Relaxed point defects in MoBeO4 (I-4)

Each is one defect in a periodic cell, named by the atoms that it adds and removes. Nearby atoms may have rearranged, and its site needn't be the most stable one. Unless it was free, the lattice is the bulk crystal's, which may come from another functional.

Tc in place of one Mo atom (Be8Mo7O32Tc, charge +1), loosely relaxed in r2SCAN+rVV10:
48
Lattice="-10.2427 0 0 0 -10.2427 0 -5.1214 -5.1214 7.7395" pbc="T T T"
Tc -10.24 -10.243 0.003
Mo -5.116 -10.238 0.001
Mo -5.124 -5.121 0.001
O -9.777 -8.922 0.969
O -4.582 -8.905 1.005
O -10.776 -6.476 0.997
O -5.629 -6.472 1.012
O -9.712 -3.764 0.993
O -4.61 -3.765 1.002
O -10.708 -1.312 0.976
O -5.649 -1.329 1.008
Be -5.109 -7.684 1.932
Be -5.134 -2.56 1.928
Be -10.284 -7.622 1.981
Be -10.206 -2.626 1.982
O -9.003 -7.199 2.815
O -11.489 -3.047 2.813
O -11.452 -8.213 2.88
O -6.317 -8.229 2.867
O -3.899 -7.171 2.876
O -6.349 -3.067 2.869
O -9.04 -2.029 2.881
O -3.93 -2.02 2.87
Mo -7.677 -12.783 3.884
Mo -2.582 -12.79 3.854
Mo -12.813 -7.695 3.889
Mo -7.665 -7.691 3.852
O -12.295 -11.459 4.858
O -7.141 -11.435 4.865
O -13.345 -9.04 4.879
O -8.19 -9.015 4.872
O -12.309 -6.35 4.915
O -7.149 -6.328 4.853
O -13.333 -3.905 4.865
O -8.166 -3.878 4.927
Be -12.806 -10.253 5.809
Be -7.681 -10.233 5.809
Be -7.743 -5.163 5.753
Be -12.729 -5.074 5.754
O -14.031 -10.779 6.731
O -8.89 -10.752 6.733
O -11.595 -9.736 6.731
O -6.455 -9.712 6.732
O -8.876 -5.654 6.75
O -11.587 -4.58 6.741
O -14.034 -5.579 6.773
O -6.426 -4.659 6.756
Mo -5.122 -10.244 7.735

Tc in place of one Mo atom (Be8Mo7O32Tc, charge -1, atomic moments summing to 1.9 μB), loosely relaxed in r2SCAN+rVV10:
48
Lattice="-10.2427 0 0 0 -10.2427 0 -5.1214 -5.1214 7.7395" pbc="T T T"
Mo -5.12 -10.233 0.006
Mo -5.119 -5.124 0.006
O -9.584 -8.898 1.029
O -4.628 -8.872 1.014
O -10.72 -6.469 1.009
O -5.673 -6.45 1.019
O -9.753 -3.769 0.989
O -4.576 -3.784 1.003
O -5.611 -1.353 1.015
O -0.672 -1.351 1.017
Be -10.2 -7.746 1.893
Be -5.106 -2.567 1.941
Be -10.294 -2.505 1.878
Be -5.14 -7.672 1.952
O -11.462 -8.185 2.834
O -6.34 -3.098 2.841
O -9.035 -2.056 2.826
O -6.342 -8.184 2.898
O -9.039 -7.146 2.901
O -3.91 -7.137 2.852
O -11.448 -3.108 2.89
O -3.9 -2.06 2.881
Mo -2.551 -7.656 3.85
Mo -7.702 -2.574 3.84
Mo -12.788 -12.81 3.887
Mo -7.701 -7.67 3.906
O -7.191 -11.461 4.844
O -12.247 -6.314 4.834
O -8.234 -3.916 4.837
O -12.257 -11.445 4.875
O -13.299 -9.011 4.864
O -8.225 -9.025 4.911
O -7.179 -6.329 4.904
O -13.297 -3.895 4.911
Be -7.691 -10.264 5.801
Be -12.79 -10.227 5.793
Be -12.852 -5.163 5.846
Be -7.623 -5.07 5.849
O -8.903 -10.796 6.745
O -13.991 -10.745 6.729
O -6.474 -9.76 6.721
O -11.57 -9.704 6.731
O -14.009 -5.784 6.701
O -8.883 -5.599 6.748
O -11.583 -4.629 6.733
O -6.463 -4.449 6.703
Mo -5.116 -10.249 7.729
Tc -5.118 -5.124 7.73

Tc in place of one Mo atom (Be8Mo7O32Tc, atomic moments summing to 0.9 μB), loosely relaxed in r2SCAN+rVV10:
48
Lattice="-10.2427 0 0 0 -10.2427 0 -5.1214 -5.1214 7.7395" pbc="T T T"
Mo -5.122 -10.234 0.011
Mo -5.119 -5.123 0.006
O -4.631 -8.877 1.016
O -10.715 -6.5 0.982
O -5.673 -6.451 1.02
O -4.568 -3.784 1.008
O -9.761 -3.747 0.975
O -5.607 -1.351 1.017
O -10.83 -1.28 1.042
O -9.661 -8.972 1.051
Be -10.242 -7.72 1.926
Be -5.149 -7.668 1.949
Be -5.097 -2.572 1.939
Be -10.25 -2.533 1.918
O -11.483 -8.196 2.836
O -9.017 -2.046 2.834
O -6.347 -8.205 2.89
O -9.044 -7.185 2.878
O -3.925 -7.144 2.864
O -11.45 -3.065 2.869
O -6.325 -3.094 2.85
O -3.898 -2.037 2.879
Mo -7.678 -2.573 3.849
Mo -12.791 -12.788 3.881
Mo -7.699 -7.689 3.892
Mo -2.573 -7.661 3.861
O -7.168 -11.461 4.846
O -12.263 -11.433 4.87
O -13.32 -9.008 4.871
O -8.219 -9.037 4.9
O -12.287 -6.31 4.851
O -7.172 -6.346 4.899
O -13.311 -3.876 4.907
O -8.19 -3.912 4.864
Be -7.694 -10.271 5.801
Be -12.785 -10.218 5.797
Be -12.825 -5.12 5.809
Be -7.651 -5.11 5.814
O -8.902 -10.8 6.74
O -13.997 -10.741 6.725
O -6.471 -9.763 6.72
O -11.57 -9.7 6.731
O -14.078 -5.709 6.679
O -6.395 -4.527 6.683
O -8.86 -5.59 6.767
O -11.609 -4.635 6.752
Mo -5.115 -10.248 7.727
Tc -5.117 -5.125 7.722

Tc in place of one Mo atom (Be8Mo7O32Tc, charge +1), loosely relaxed in HSE06:
48
Lattice="-10.2427 0 0 0 -10.2427 0 -5.1214 -5.1214 7.7395" pbc="T T T"
Mo -5.114 -10.24 0.002
Mo -5.121 -5.122 0.001
Tc -10.236 0.001 0
O -9.81 -8.925 0.964
O -4.619 -8.909 0.998
O -10.74 -6.465 0.996
O -5.588 -6.462 1.009
O -9.746 -3.769 0.985
O -4.652 -3.772 0.996
O -10.673 -1.306 0.97
O -5.615 -1.322 1.003
Be -5.108 -7.684 1.931
Be -5.137 -2.56 1.927
Be -10.283 -7.614 1.986
Be -10.208 -2.633 1.986
O -8.996 -7.23 2.822
O -11.496 -3.015 2.82
O -11.456 -8.176 2.887
O -6.322 -8.189 2.872
O -3.891 -7.211 2.881
O -6.359 -3.032 2.871
O -9.036 -2.068 2.888
O -3.926 -2.061 2.876
Mo -7.677 -12.783 3.883
Mo -12.809 -7.698 3.888
Mo -7.663 -7.689 3.852
Mo -2.581 -2.551 3.854
O -7.187 -6.328 4.842
O -12.333 -11.466 4.853
O -7.181 -11.437 4.857
O -13.305 -9.031 4.878
O -8.153 -9.005 4.868
O -12.344 -6.359 4.909
O -13.297 -3.901 4.861
O -8.133 -3.869 4.921
Be -7.748 -5.161 5.749
Be -12.805 -10.255 5.81
Be -7.683 -10.231 5.809
Be -12.727 -5.079 5.751
O -14.035 -10.742 6.738
O -8.898 -10.713 6.737
O -11.588 -9.778 6.74
O -6.451 -9.748 6.737
O -11.581 -4.62 6.743
O -14.043 -5.555 6.777
O -8.885 -5.618 6.751
O -6.419 -4.692 6.762
Mo -5.12 -10.243 7.735

Tc in place of one Mo atom (Be8Mo7O32Tc, atomic moments summing to 0.9 μB), loosely relaxed in HSE06:
48
Lattice="-10.2427 0 0 0 -10.2427 0 -5.1214 -5.1214 7.7395" pbc="T T T"
Mo -5.118 -10.238 0.012
Mo -5.118 -5.122 0.005
O -9.692 -8.973 1.046
O -4.675 -8.885 1.009
O -10.674 -6.49 0.979
O -5.638 -6.442 1.014
O -9.799 -3.757 0.969
O -4.605 -3.787 0.997
O -10.797 -1.278 1.036
O -5.568 -1.343 1.012
Be -10.239 -7.717 1.927
Be -5.152 -7.668 1.947
Be -5.097 -2.573 1.939
Be -10.251 -2.537 1.917
O -11.487 -8.159 2.84
O -9.008 -2.083 2.832
O -6.358 -8.168 2.892
O -9.037 -7.222 2.889
O -3.922 -7.182 2.868
O -6.332 -3.058 2.853
O -11.457 -3.031 2.874
O -3.893 -2.081 2.889
Mo -7.677 -2.571 3.845
Mo -12.789 -12.789 3.885
Mo -7.696 -7.692 3.895
Mo -2.57 -7.662 3.855
O -7.208 -11.467 4.841
O -12.323 -6.318 4.845
O -12.298 -11.433 4.861
O -13.28 -8.996 4.869
O -8.183 -9.03 4.898
O -7.211 -6.352 4.893
O -13.273 -3.87 4.906
O -8.154 -3.903 4.857
Be -7.696 -10.272 5.803
Be -12.784 -10.215 5.797
Be -12.825 -5.122 5.811
Be -7.654 -5.109 5.812
O -8.909 -10.764 6.747
O -14.004 -10.698 6.729
O -6.464 -9.805 6.727
O -11.563 -9.732 6.735
O -14.083 -5.677 6.687
O -6.39 -4.561 6.684
O -8.87 -5.553 6.769
O -11.604 -4.68 6.764
Mo -5.112 -10.249 7.727
Tc -5.117 -5.124 7.73

Tc in place of one Mo atom (Be8Mo7O32Tc, charge -1, atomic moments summing to 1.9 μB), loosely relaxed in HSE06:
48
Lattice="-10.2427 0 0 0 -10.2427 0 -5.1214 -5.1214 7.7395" pbc="T T T"
Mo -5.117 -10.237 0.009
Mo -5.118 -5.123 0.005
O -9.611 -8.91 1.023
O -4.672 -8.879 1.01
O -10.677 -6.466 1
O -5.637 -6.441 1.017
O -9.794 -3.771 0.98
O -4.612 -3.787 0.997
O -10.88 -1.335 1.015
O -5.571 -1.346 1.015
Be -10.194 -7.757 1.886
Be -5.108 -2.569 1.945
Be -10.297 -2.495 1.872
Be -5.141 -7.67 1.954
O -11.468 -8.153 2.832
O -6.348 -3.065 2.845
O -9.026 -2.088 2.824
O -6.35 -8.143 2.903
O -9.036 -7.186 2.912
O -3.902 -7.172 2.856
O -11.454 -3.069 2.894
O -3.898 -2.107 2.896
Mo -2.546 -7.658 3.845
Mo -7.701 -2.575 3.836
Mo -12.785 -12.814 3.892
Mo -7.699 -7.671 3.907
O -7.235 -11.466 4.835
O -12.286 -6.318 4.825
O -8.195 -3.908 4.832
O -12.292 -11.451 4.87
O -13.255 -9.001 4.858
O -8.19 -9.016 4.908
O -7.215 -6.336 4.903
O -13.266 -3.888 4.912
Be -7.693 -10.264 5.798
Be -12.788 -10.226 5.79
Be -12.865 -5.168 5.853
Be -7.614 -5.066 5.854
O -8.91 -10.761 6.747
O -13.999 -10.702 6.729
O -6.468 -9.805 6.726
O -11.562 -9.737 6.733
O -14.025 -5.754 6.706
O -11.585 -4.674 6.748
O -6.451 -4.48 6.705
O -8.889 -5.559 6.754
Mo -15.356 -10.249 7.73
Tc -5.118 -5.122 7.731
